Relaxed structures from a DFT study of a Si vacancy near the interface of SiO2 on Si0.75Ge0.25(001) strained to Si

They can include metastable forms and reference structures, such as a clean host or a free molecule. Learned potentials proposed many of the starting structures, and made any amorphous part.

A periodic cell (Ge20H6O69Si112, charge -4), relaxed in r2SCAN:
207
Lattice="10.8886 0 0 0 10.8886 0 0.5327 0.1803 30.2467" pbc="T T T"
H 1.743 2.537 0.177
O 8.293 2.718 0.226
O 2.772 8.218 0.168
Si 4.375 4.1 0.716
Si 1.629 7.117 0.667
Si 7.444 7.477 0.734
Si 3.883 9.353 0.676
Si 7.215 1.596 0.817
Si 9.147 9.181 0.81
Si 1.2 1.385 0.925
Si 9.373 3.794 0.897
Si 2.761 5.398 1.899
Si 8.23 5.571 1.93
Si 2.815 0.089 2.041
Si 0.075 8.221 2.033
Si 5.554 8.229 1.957
Si 5.714 2.843 2.133
Si 8.28 10.9 2.166
Si 10.689 2.573 2.388
Si 4.221 6.745 3.278
Si 4.276 1.411 3.382
Si 1.416 4.038 3.36
Si 9.663 6.773 3.382
Si 1.48 9.567 3.386
Si 6.82 9.569 3.437
Si 7.24 4.064 3.457
Si 9.277 1.352 3.827
Si 2.873 2.757 4.711
Ge 5.634 5.379 4.686
Si 2.9 8.17 4.68
Si 8.292 8.192 4.708
Ge 10.896 5.312 4.83
Ge 10.948 10.855 4.834
Ge 5.668 0.15 4.899
Ge 7.49 1.722 5.88
Si 9.405 3.821 6.07
Si 4.249 4.061 6.124
Ge 1.522 6.782 6.09
Ge 6.963 6.816 6.146
Si 4.217 9.548 6.1
Ge 1.498 1.406 6.155
Si 9.635 9.453 6.203
Si 5.693 2.723 7.406
Si 8.332 0.046 7.477
Si 10.972 2.779 7.517
Si 2.907 5.424 7.499
Si 8.361 5.391 7.485
Si 0.151 8.128 7.518
Si 5.563 8.207 7.504
Si 2.877 10.883 7.498
Si 4.272 1.409 8.776
Si 6.971 9.559 8.833
Si 9.691 1.356 8.891
Si 1.547 4.043 8.854
Si 6.972 4.077 8.853
Si 4.229 6.824 8.875
Si 9.673 6.777 8.856
Si 1.518 9.511 8.856
Si 2.946 2.719 10.208
Si 8.332 2.74 10.235
Ge 11.042 5.389 10.236
Si 2.879 8.192 10.24
Si 8.325 8.177 10.175
Ge 5.558 10.915 10.213
Ge 5.601 5.421 10.253
Ge 11.033 10.85 10.278
Ge 1.579 1.377 11.648
Si 9.616 9.47 11.625
Si 4.192 9.576 11.634
Ge 6.925 1.421 11.672
Si 4.242 4.055 11.657
Si 9.679 4.053 11.662
Ge 1.535 6.794 11.654
Ge 7.003 6.838 11.66
Si 11.047 2.717 13.007
Si 2.932 5.409 13.033
Si 10.942 8.108 12.983
Si 5.567 8.239 12.956
Si 8.248 10.816 12.962
Si 5.547 2.778 13.131
Si 8.36 5.416 13.054
Si 2.888 10.891 13.101
Si 9.63 1.284 14.227
Si 4.281 6.881 14.332
Si 1.439 9.426 14.287
Si 1.577 4.035 14.376
Si 6.893 9.519 14.398
Si 4.198 1.42 14.53
Si 7.002 4.117 14.464
Si 9.658 6.794 14.463
Si 10.898 10.726 15.551
Si 8.391 2.634 15.674
Si 2.814 8.143 15.671
Ge 11.104 5.393 15.776
Ge 5.776 5.716 15.798
Si 8.276 8.203 15.769
Si 3.035 2.959 15.909
Ge 5.59 10.911 15.879
O 1.062 0.83 16.343
Si 10.086 3.608 16.953
Si 4.215 4.591 17.042
Si 7.313 1.149 17.125
Si 1.821 6.554 17.087
Si 3.967 9.596 17.067
Si 9.415 9.737 17.051
Si 0.816 2.005 17.421
O 2.329 2.607 17.431
Ge 6.934 7.163 17.478
O 3.041 5.595 17.642
O 8.378 10.888 17.65
H 3.048 10.502 17.815
O 5.026 3.976 18.334
H 9.664 3.975 18.322
O 1.11 7.185 18.429
O 9.998 8.96 18.401
O 6.826 2.001 18.453
Si 5.34 8.544 18.584
O 0.339 1.263 18.796
Si 6.326 3.401 19.083
Si 10.636 7.664 19.134
O 7.551 4.469 19.191
O 9.59 6.415 19.213
Si 7.997 6.038 19.368
O 5.929 9.836 19.465
O 4.746 7.536 19.771
Si 10.91 1.258 20.36
O 5.831 3.106 20.591
O 11.05 8.141 20.639
O 9.316 1.188 20.724
Si 5.625 10.407 20.943
O 4.629 0.79 21.02
O 0.636 2.61 20.976
O 7.749 6.344 20.98
O 0.682 10.79 20.981
O 3.238 2.974 21.242
Si 4.704 2.352 21.448
Si 4.56 7.676 21.368
Si 10.916 9.436 21.588
O 7.017 10.906 21.578
O 1.58 4.974 21.674
O 3.038 7.271 21.749
Si 8.578 0.252 21.832
Si 1.776 3.354 21.829
O 4.919 9.207 21.792
O 9.331 9.705 21.837
O 5.517 6.686 22.212
Si 7.019 6.127 22.41
Si 2.326 6.086 22.584
O 6.982 4.564 22.864
O 5.192 2.547 22.986
O 0.757 9.167 22.999
O 8.732 0.943 23.277
O 1.557 2.834 23.34
O 3.461 5.253 23.381
O 7.699 6.968 23.622
O 1.33 6.715 23.684
Si 6.193 3.512 23.823
H 1.992 3.259 24.088
Si 0.646 8.089 24.194
O 10.001 7.768 24.496
Si 8.086 1.21 24.73
O 7.2 2.563 24.65
O 5.339 4.37 24.897
Si 3.918 5.127 24.922
Si 8.567 7.238 24.968
O 7.174 10.814 25.158
O 1.346 8.669 25.506
O 2.752 4.218 25.587
O 4.047 6.595 25.563
O 9.324 1.467 25.727
O 8.722 5.849 25.788
O 7.942 8.399 25.915
O 5.426 8.841 25.966
H 2.858 10.605 26.058
Si 6.862 9.585 26.191
O 0.733 2.74 26.38
Si 4.528 7.677 26.681
Si 2.139 9.481 26.67
Si 10.136 2.269 26.878
Si 2.006 3.599 26.897
O 9.309 3.628 27.193
Si 8.936 5.207 27.275
O 3.221 8.417 27.279
O 3.063 2.632 27.628
O 5.218 4.174 27.662
O 6.896 10.224 27.669
O 1.582 4.83 27.827
O 5.371 6.844 27.779
O 1.097 10.045 27.754
O 5.332 1.461 27.968
O 10.142 6.024 27.995
O 10.324 1.223 28.083
O 7.542 5.359 28.055
Si 4.53 2.828 28.3
Si 5.966 5.446 28.379
Si 6.113 0.263 28.772
Si 11.082 10.872 28.837
Si 0.546 5.528 28.876
H 7.682 7.481 29.528
O 10.019 9.849 29.478
O 5.049 10.208 29.534
O 1.347 6.744 29.557
O 7.182 0.973 29.723
O 4.414 3.11 29.871
O 10.911 4.403 29.885
O 1.127 0.569 29.988
O 5.709 5.364 29.962

A periodic cell (Ge20H6O69Si112), relaxed in r2SCAN:
207
Lattice="10.8886 0 0 0 10.8886 0 0.5327 0.1803 30.2467" pbc="T T T"
O 2.787 8.2 0.156
H 1.669 2.564 0.261
O 8.304 2.711 0.255
Si 1.656 7.085 0.613
Si 3.89 9.345 0.617
Si 7.249 1.57 0.827
Si 4.482 4.096 0.754
Si 7.469 7.41 0.75
Si 9.175 9.141 0.794
Si 9.4 3.77 0.901
Si 1.157 1.362 0.957
Si 2.785 5.363 1.866
Si 5.545 8.187 1.884
Si 2.827 0.084 2.011
Si 8.334 5.566 1.986
Si 0.127 8.229 1.977
Si 8.263 10.843 2.168
Si 5.835 2.821 2.25
Si 10.641 2.555 2.466
Si 4.189 6.764 3.218
Si 1.426 4.028 3.327
Si 1.469 9.584 3.349
Si 4.263 1.421 3.359
Si 9.732 6.847 3.363
Si 6.795 9.493 3.376
Si 7.228 4.232 3.621
Si 9.215 1.256 3.897
Si 2.875 8.177 4.646
Si 2.861 2.755 4.691
Ge 0.123 5.43 4.75
Ge 5.557 5.49 4.739
Si 8.289 8.184 4.691
Ge 10.952 10.816 4.844
Ge 5.559 10.899 4.791
Si 7.297 1.302 5.792
Si 9.386 4.102 5.86
Ge 1.47 1.413 6.113
Si 4.232 4.059 6.084
Ge 1.579 6.799 6.112
Si 4.144 9.525 6.121
Ge 6.909 6.9 6.158
Si 9.65 9.399 6.198
Ge 5.799 2.689 7.28
Si 10.839 2.769 7.35
Si 8.302 5.458 7.446
Si 2.902 5.394 7.503
Si 0.173 8.108 7.519
Si 5.505 8.225 7.525
Si 2.827 10.901 7.488
Si 8.31 10.851 7.458
Si 4.283 1.376 8.722
Si 9.623 1.373 8.822
Si 1.435 4.043 8.755
Si 7.001 4.084 8.824
Si 9.676 6.775 8.836
Si 6.912 9.549 8.847
Si 4.197 6.811 8.878
Si 1.496 9.518 8.853
Si 2.899 2.73 10.104
Si 8.314 2.74 10.237
Ge 5.585 5.41 10.22
Ge 11.015 5.381 10.221
Si 2.854 8.193 10.243
Si 8.305 8.161 10.15
Ge 5.528 10.919 10.221
Ge 10.994 10.875 10.222
Ge 1.576 1.367 11.579
Si 4.198 4.053 11.601
Ge 1.509 6.785 11.63
Ge 6.991 6.816 11.627
Si 9.598 9.478 11.581
Si 4.181 9.559 11.636
Ge 6.896 1.421 11.655
Si 9.673 4.045 11.658
Si 5.574 8.222 12.943
Si 8.228 10.818 12.936
Si 11.077 2.704 12.978
Si 2.92 5.422 13.007
Si 8.346 5.423 13.041
Si 10.932 8.11 12.958
Si 5.518 2.78 13.098
Si 2.867 10.901 13.076
Si 9.634 1.276 14.187
Si 4.281 6.873 14.319
Si 1.425 9.433 14.267
Si 1.57 4.048 14.355
Si 6.972 4.132 14.441
Si 6.887 9.518 14.385
Si 4.184 1.412 14.517
Si 9.644 6.799 14.453
Si 8.38 2.64 15.625
Si 2.814 8.15 15.645
Si 10.899 10.742 15.553
Ge 11.097 5.404 15.756
Ge 5.777 5.732 15.807
Si 8.261 8.204 15.777
Si 3.027 2.969 15.908
Ge 5.581 10.907 15.864
O 1.053 0.87 16.308
Si 10.065 3.619 16.919
Si 4.215 4.596 17.049
Si 7.306 1.166 17.1
Si 1.816 6.569 17.068
Si 3.958 9.598 17.058
Si 9.412 9.746 17.055
Si 0.797 2.016 17.426
O 2.306 2.633 17.404
Ge 6.928 7.178 17.492
O 3.032 5.605 17.603
O 8.374 10.909 17.607
H 3.016 10.528 17.74
O 5.022 3.99 18.329
H 9.604 4.008 18.263
O 6.82 2.033 18.398
O 1.1 7.212 18.382
O 9.995 8.971 18.382
Si 5.318 8.56 18.61
O 11.204 1.272 18.779
Si 6.325 3.413 19.086
Si 10.64 7.679 19.133
O 7.548 4.486 19.154
O 9.595 6.427 19.174
Si 8.015 6.039 19.382
O 5.902 9.863 19.448
O 4.739 7.537 19.769
Si 10.928 1.264 20.368
O 5.854 3.099 20.584
O 11.073 8.149 20.619
O 9.338 1.197 20.733
O 0.679 2.617 20.948
O 4.643 0.801 21.038
O 7.77 6.346 20.976
Si 5.63 10.416 20.954
O 0.707 10.789 20.955
O 3.272 3.005 21.248
Si 4.568 7.669 21.383
Si 4.725 2.362 21.467
Si 10.943 9.441 21.583
O 7.041 10.896 21.552
O 1.591 4.971 21.732
Si 8.598 0.244 21.831
Si 1.801 3.35 21.842
O 3.056 7.251 21.773
O 4.934 9.202 21.784
O 9.357 9.701 21.818
O 5.543 6.68 22.202
Si 7.044 6.13 22.418
Si 2.347 6.08 22.637
O 7.015 4.57 22.873
O 5.225 2.564 22.997
O 0.783 9.166 22.99
O 8.744 0.913 23.286
O 1.581 2.78 23.336
O 3.478 5.25 23.445
O 7.727 6.98 23.621
O 1.367 6.733 23.738
Si 6.234 3.518 23.838
H 2.045 3.17 24.083
Si 0.67 8.114 24.207
O 10.024 7.795 24.519
Si 8.102 1.197 24.733
O 7.24 2.563 24.661
O 5.395 4.37 24.934
Si 3.96 5.101 24.972
Si 8.592 7.251 24.966
O 7.176 10.815 25.18
O 1.353 8.726 25.52
O 9.34 1.438 25.744
O 2.836 4.144 25.657
O 4.073 6.556 25.653
O 8.752 5.858 25.792
O 7.949 8.389 25.936
O 5.433 8.84 26.033
H 2.876 10.643 26.148
Si 6.878 9.58 26.199
O 0.772 2.687 26.409
Si 4.53 7.675 26.733
Si 2.15 9.494 26.7
Si 10.155 2.253 26.869
Si 2.028 3.562 26.932
O 9.349 3.625 27.202
Si 8.935 5.194 27.258
O 3.214 8.415 27.32
O 6.933 10.233 27.692
O 3.034 2.637 27.801
O 5.165 4.196 27.757
O 1.549 4.811 27.824
O 1.109 10.029 27.823
O 5.364 6.871 27.88
O 5.353 1.488 27.998
O 7.533 5.328 28.041
O 10.32 1.235 28.119
O 10.099 6.008 28.064
Si 4.532 2.829 28.381
Si 5.974 5.459 28.403
Si 6.126 0.269 28.753
Si 11.062 10.872 28.84
Si 0.534 5.511 28.864
O 1.345 6.73 29.55
O 9.973 9.862 29.496
O 5.045 10.217 29.514
H 7.789 7.301 29.558
O 7.148 0.957 29.792
O 4.527 3.052 29.993
O 10.956 4.415 29.957
O 5.799 5.355 30.02
O 1.054 0.548 30.067

A periodic cell (Ge20H6O69Si112, charge +2), relaxed in HSE06:
207
Lattice="10.8886 0 0 0 10.8886 0 0.5327 0.1803 30.2467" pbc="T T T"
O 2.77 8.196 0.189
H 1.677 2.581 0.327
O 8.27 2.724 0.273
Si 4.328 4.111 0.61
Si 1.622 7.093 0.605
Si 3.871 9.346 0.619
Si 7.449 7.492 0.712
Si 7.221 1.56 0.764
Si 9.177 9.197 0.805
Si 1.142 1.353 0.949
Si 9.382 3.774 0.884
Si 2.75 5.386 1.866
Si 8.294 5.606 1.903
Si 5.539 8.214 1.901
Si 2.771 0.045 2.016
Si 0.085 8.202 2
Si 5.619 2.729 2.053
Si 8.242 10.899 2.189
Si 10.648 2.583 2.444
Si 6.723 4.404 3.146
Si 4.177 6.768 3.206
Si 1.44 4.019 3.333
Si 4.187 1.384 3.36
Si 9.66 6.819 3.384
Si 6.803 9.517 3.391
Si 1.442 9.553 3.37
Si 9.248 1.319 3.888
Si 2.858 2.752 4.716
Ge 0.139 5.426 4.734
Si 2.889 8.185 4.674
Si 8.296 8.211 4.706
Ge 5.571 0.052 4.785
Ge 5.513 5.493 4.809
Ge 10.952 10.834 4.864
Ge 7.299 1.421 5.875
Ge 1.535 1.365 6.147
Si 4.227 4.024 6.143
Ge 1.597 6.805 6.15
Si 4.204 9.518 6.138
Ge 6.97 6.876 6.154
Si 9.656 9.415 6.22
Si 9.841 4.221 6.37
Si 5.77 2.726 7.365
Si 2.927 5.4 7.544
Si 8.273 5.437 7.545
Si 0.182 8.117 7.542
Si 5.562 8.205 7.536
Si 2.889 10.865 7.523
Si 8.361 10.87 7.509
Si 0.164 2.671 7.59
Si 4.331 1.37 8.75
Si 9.659 1.336 8.93
Si 6.984 4.038 8.895
Si 1.568 4.063 8.905
Si 4.239 6.816 8.903
Si 9.727 6.765 8.886
Si 1.533 9.502 8.885
Si 6.953 9.545 8.867
Si 2.992 2.705 10.194
Si 8.333 8.154 10.183
Ge 5.571 10.905 10.249
Si 8.338 2.723 10.297
Ge 5.605 5.413 10.271
Ge 11.048 5.373 10.289
Si 2.886 8.18 10.271
Ge 11.045 10.838 10.29
Ge 1.617 1.355 11.629
Si 9.639 9.448 11.623
Ge 6.922 1.401 11.704
Si 4.254 4.048 11.67
Si 9.692 4.037 11.705
Ge 1.553 6.783 11.681
Ge 7.021 6.816 11.664
Si 4.206 9.555 11.659
Si 11.105 2.695 13.009
Si 10.963 8.092 13.002
Si 5.595 8.219 12.966
Si 8.261 10.793 12.963
Si 5.563 2.769 13.15
Si 2.953 5.407 13.051
Si 8.371 5.418 13.078
Si 2.904 10.886 13.114
Si 9.664 1.261 14.203
Si 4.309 6.867 14.346
Si 1.459 9.422 14.297
Si 1.593 4.038 14.386
Si 6.912 9.504 14.406
Si 4.212 1.404 14.546
Si 7.003 4.128 14.479
Si 9.667 6.791 14.485
Si 8.415 2.629 15.635
Si 10.928 10.735 15.569
Si 2.841 8.137 15.668
Ge 11.12 5.395 15.776
Ge 5.805 5.734 15.83
Si 8.279 8.193 15.794
Si 3.045 2.953 15.934
Ge 5.611 10.896 15.877
O 1.076 0.877 16.298
Si 10.094 3.608 16.931
Si 7.333 1.159 17.11
Si 4.232 4.588 17.063
Si 1.836 6.562 17.098
Si 3.982 9.596 17.064
Si 9.435 9.738 17.064
Si 0.819 2.001 17.439
O 2.327 2.615 17.418
Ge 6.954 7.171 17.515
O 3.049 5.594 17.607
O 8.399 10.901 17.597
H 3.038 10.536 17.723
O 5.057 3.983 18.319
H 9.606 4.008 18.259
O 6.845 2.036 18.386
O 1.111 7.201 18.398
O 10.014 8.947 18.369
Si 5.338 8.567 18.617
O 11.197 1.24 18.764
Si 6.348 3.406 19.092
O 7.571 4.476 19.155
O 9.61 6.424 19.194
Si 10.654 7.674 19.153
Si 8.038 6.021 19.404
O 5.911 9.874 19.437
O 4.753 7.543 19.757
Si 10.922 1.272 20.357
O 5.854 3.088 20.575
O 11.074 8.175 20.625
O 9.335 1.215 20.726
O 0.674 2.644 20.878
Si 5.626 10.43 20.941
O 4.628 0.804 21.006
O 7.767 6.33 20.982
O 0.704 10.811 20.963
O 3.26 3.016 21.203
Si 4.703 2.361 21.44
Si 4.567 7.686 21.37
O 7.035 10.914 21.532
Si 10.935 9.468 21.588
O 1.581 4.995 21.663
O 3.049 7.277 21.729
Si 8.588 0.265 21.818
Si 1.788 3.375 21.781
O 4.932 9.217 21.765
O 9.349 9.727 21.808
O 5.54 6.703 22.19
Si 7.025 6.127 22.416
Si 2.327 6.104 22.572
O 6.97 4.571 22.871
O 5.188 2.557 22.972
O 0.757 9.191 23
O 8.714 0.935 23.274
O 1.546 2.81 23.271
O 3.46 5.271 23.373
O 7.716 6.964 23.619
O 1.353 6.747 23.682
Si 6.181 3.514 23.818
H 1.985 3.218 24.02
Si 0.653 8.108 24.186
O 10.017 7.768 24.513
Si 8.059 1.211 24.71
O 7.184 2.565 24.652
O 5.321 4.355 24.905
Si 3.91 5.127 24.901
Si 8.581 7.247 24.953
O 7.149 10.824 25.168
O 1.327 8.699 25.517
O 2.739 4.227 25.586
O 4.041 6.575 25.588
O 9.284 1.453 25.738
O 8.728 5.865 25.805
O 7.938 8.395 25.91
O 5.417 8.838 25.976
H 2.833 10.649 26.105
Si 6.857 9.573 26.154
O 0.714 2.72 26.358
Si 4.51 7.68 26.664
Si 2.133 9.489 26.664
Si 10.115 2.264 26.839
Si 1.987 3.576 26.847
O 9.313 3.624 27.222
Si 8.918 5.196 27.256
O 3.215 8.428 27.287
O 3.038 2.613 27.613
O 5.203 4.169 27.681
O 6.886 10.196 27.668
O 5.344 6.856 27.804
O 1.11 10.02 27.817
O 1.554 4.762 27.852
O 5.337 1.474 27.996
O 10.321 1.239 28.086
O 7.534 5.354 28.075
O 10.099 5.993 28.063
Si 4.497 2.824 28.254
Si 5.955 5.457 28.331
Si 6.11 0.247 28.718
Si 0.533 5.495 28.846
Si 11.07 10.887 28.803
H 7.752 7.392 29.524
O 9.994 9.893 29.52
O 5.043 10.231 29.547
O 1.34 6.711 29.553
O 7.169 0.919 29.744
O 4.344 3.104 29.856
O 1.054 0.582 30.035
O 10.948 4.431 29.977
O 5.703 5.364 29.951

A periodic cell (Ge20H6O69Si112, charge +1, net moment 1 μB), relaxed in HSE06:
207
Lattice="10.8886 0 0 0 10.8886 0 0.5327 0.1803 30.2467" pbc="T T T"
O 2.765 8.189 0.187
H 1.669 2.574 0.338
O 8.265 2.714 0.278
Si 4.329 4.099 0.63
Si 1.621 7.084 0.62
Si 3.866 9.337 0.629
Si 7.449 7.476 0.725
Si 7.219 1.548 0.78
Si 9.172 9.184 0.815
Si 9.376 3.764 0.897
Si 1.131 1.35 0.965
Si 2.746 5.374 1.879
Si 8.298 5.598 1.922
Si 5.535 8.2 1.905
Si 2.765 0.039 2.022
Si 0.081 8.192 2.01
Si 5.621 2.718 2.07
Si 8.24 10.882 2.195
Si 10.637 2.577 2.46
Si 6.731 4.391 3.171
Si 4.172 6.763 3.216
Si 1.424 4.022 3.348
Si 4.182 1.372 3.37
Si 9.674 6.801 3.403
Si 1.434 9.549 3.378
Si 6.794 9.503 3.395
Si 9.22 1.319 3.9
Si 2.848 2.744 4.718
Si 2.878 8.176 4.684
Si 8.29 8.197 4.708
Ge 5.561 0.032 4.796
Ge 0.12 5.4 4.78
Ge 5.514 5.495 4.82
Ge 10.945 10.84 4.866
Ge 7.299 1.417 5.848
Si 4.218 4.023 6.142
Ge 1.579 6.79 6.136
Si 4.195 9.505 6.142
Ge 1.517 1.371 6.161
Si 9.671 4.046 6.194
Ge 6.984 6.858 6.175
Si 9.652 9.412 6.216
Si 5.777 2.731 7.351
Si 2.919 5.404 7.542
Si 8.338 5.419 7.521
Si 0.184 8.117 7.538
Si 5.566 8.199 7.536
Si 2.886 10.867 7.519
Si 8.36 10.877 7.501
Si 0.14 2.717 7.555
Si 4.333 1.379 8.738
Si 9.675 1.35 8.905
Si 1.555 4.049 8.883
Si 7.001 4.057 8.865
Si 4.237 6.813 8.898
Si 9.708 6.775 8.874
Si 1.529 9.504 8.879
Si 6.956 9.55 8.861
Si 2.992 2.719 10.181
Si 8.343 8.167 10.179
Ge 5.57 10.912 10.238
Si 8.339 2.727 10.274
Ge 5.613 5.412 10.256
Ge 11.05 5.384 10.265
Si 2.887 8.183 10.264
Ge 11.042 10.847 10.278
Ge 1.62 1.361 11.614
Si 9.637 9.462 11.621
Si 4.207 9.561 11.649
Ge 6.928 1.407 11.69
Si 4.26 4.05 11.659
Si 9.695 4.045 11.683
Ge 1.549 6.783 11.668
Ge 7.023 6.822 11.65
Si 11.106 2.702 12.993
Si 2.955 5.412 13.039
Si 10.967 8.1 12.992
Si 5.597 8.224 12.955
Si 8.265 10.806 12.961
Si 5.568 2.774 13.14
Si 8.374 5.423 13.062
Si 2.905 10.893 13.104
Si 9.666 1.276 14.199
Si 4.308 6.875 14.335
Si 1.459 9.43 14.289
Si 1.594 4.041 14.372
Si 6.913 9.511 14.397
Si 4.215 1.41 14.536
Si 7.01 4.132 14.467
Si 9.67 6.794 14.472
Si 8.418 2.639 15.635
Si 10.927 10.742 15.561
Si 2.841 8.144 15.662
Ge 11.124 5.4 15.765
Ge 5.804 5.737 15.816
Si 8.28 8.196 15.784
Si 3.044 2.959 15.923
Ge 5.612 10.902 15.87
O 1.077 0.869 16.312
Si 10.098 3.616 16.928
Si 4.232 4.593 17.048
Si 7.336 1.163 17.102
Si 1.837 6.565 17.086
Si 3.986 9.6 17.058
Si 9.434 9.741 17.051
Si 0.821 2.009 17.435
O 2.33 2.62 17.412
Ge 6.953 7.172 17.502
O 3.053 5.6 17.604
O 8.4 10.904 17.595
H 3.046 10.534 17.733
O 5.056 3.985 18.309
H 9.627 4.015 18.264
O 6.845 2.034 18.387
O 1.111 7.199 18.393
O 10.016 8.953 18.361
Si 5.341 8.565 18.607
O 11.204 1.261 18.772
Si 6.346 3.408 19.08
Si 10.654 7.677 19.14
O 7.57 4.477 19.152
O 9.607 6.429 19.195
Si 8.033 6.026 19.392
O 5.917 9.869 19.437
O 4.756 7.546 19.758
Si 10.919 1.278 20.36
O 5.849 3.095 20.566
O 11.075 8.177 20.616
O 9.332 1.219 20.729
O 0.666 2.645 20.904
Si 5.625 10.431 20.934
O 4.627 0.807 20.995
O 7.764 6.327 20.977
O 0.697 10.814 20.965
O 3.256 3.015 21.204
Si 4.703 2.364 21.43
Si 4.57 7.69 21.367
O 7.029 10.92 21.534
Si 10.928 9.466 21.579
O 1.582 4.996 21.674
O 3.054 7.277 21.732
Si 8.584 0.263 21.815
Si 1.79 3.376 21.792
O 4.928 9.223 21.764
O 9.341 9.723 21.795
O 5.543 6.714 22.195
Si 7.027 6.128 22.412
Si 2.331 6.107 22.579
O 6.965 4.574 22.872
O 5.189 2.555 22.963
O 0.744 9.19 22.995
O 8.715 0.921 23.277
O 1.561 2.814 23.286
O 3.462 5.273 23.381
O 7.726 6.961 23.616
O 1.358 6.754 23.686
Si 6.179 3.509 23.814
H 1.994 3.23 24.033
Si 0.652 8.114 24.188
O 10.021 7.766 24.524
O 7.184 2.559 24.642
Si 8.059 1.204 24.711
O 5.316 4.341 24.906
Si 3.909 5.121 24.91
Si 8.581 7.243 24.957
O 7.146 10.82 25.172
O 1.333 8.715 25.509
O 2.733 4.226 25.59
O 4.048 6.569 25.593
O 9.285 1.452 25.734
O 8.725 5.861 25.807
O 7.935 8.393 25.908
O 5.416 8.832 25.986
H 2.845 10.647 26.125
Si 6.855 9.571 26.164
O 0.713 2.715 26.364
Si 4.509 7.672 26.677
Si 2.133 9.489 26.675
Si 10.113 2.257 26.844
Si 1.985 3.572 26.857
O 9.308 3.618 27.217
Si 8.917 5.192 27.261
O 3.208 8.416 27.288
O 3.041 2.609 27.613
O 5.202 4.162 27.684
O 6.885 10.195 27.673
O 5.342 6.847 27.813
O 1.104 10.017 27.819
O 1.552 4.757 27.859
O 5.332 1.466 27.998
O 10.313 1.226 28.083
O 7.531 5.349 28.072
O 10.102 5.987 28.057
Si 4.497 2.818 28.266
Si 5.953 5.447 28.345
Si 6.105 0.242 28.732
Si 11.064 10.881 28.815
Si 0.529 5.488 28.859
H 7.757 7.374 29.536
O 9.992 9.883 29.524
O 5.038 10.22 29.548
O 1.337 6.702 29.562
O 7.164 0.919 29.748
O 4.344 3.098 29.862
O 1.053 0.588 30.032
O 10.933 4.419 29.973
O 5.705 5.348 29.959
